Relaxed point defects in ErCoGa (Pnma)

Each is one defect in a periodic cell, named by the atoms that it adds and removes. Nearby atoms may have rearranged, and its site needn't be the most stable one. Unless it was free, the lattice is the bulk crystal's, which may come from another functional.

One interstitial H atom (Co12Er12Ga12H, net moment 0.2 μB), relaxed in r2SCAN+rVV10 with the lattice free:
37
Lattice="-0.0118 -4.3563 6.7705 -7.008 0.0002 -6.7586 7.0331 -4.3583 -6.7836" pbc="T T T"
Co 1.058 -5.435 -10.62
Co -1.132 -3.261 -9.666
Er -0.156 -5.478 -8.086
H 0.77 -7.611 -7.518
Ga -2.165 -3.26 -7.477
Co 2.388 -3.254 -7.237
Co -2.439 -5.437 -6.304
Co 4.56 -5.439 -6.317
Ga 2.112 -5.414 -6.05
Ga -4.916 -1.092 -6.04
Er 0.112 -3.259 -5.457
Er 0.121 -7.606 -5.393
Er 3.604 -7.612 -4.727
Er -3.369 -3.26 -4.73
Er 3.623 -3.242 -4.707
Ga -1.408 -5.428 -4.085
Ga 5.599 -5.431 -4.104
Ga -1.413 -1.075 -4.107
Co 1.056 -5.427 -3.845
Co -1.134 -3.244 -2.92
Ga -5.646 -3.253 -2.804
Ga 1.331 -7.617 -2.659
Ga 1.33 -3.241 -2.685
Er -3.696 -5.427 -2.063
Er 3.324 -5.433 -2.073
Er -3.697 -1.073 -2.073
Er -0.188 -5.428 -1.324
Er -0.173 -1.028 -1.328
Ga 4.833 -7.612 -0.722
Ga -2.207 -3.24 -0.726
Co -4.722 -3.251 -0.45
Co 2.365 -3.25 -0.485
Co -2.477 -5.415 0.454
Ga 2.093 -5.428 0.699
Er 0.08 -3.248 1.288
Co 1.038 -5.426 2.903
Co -1.166 -3.254 3.821
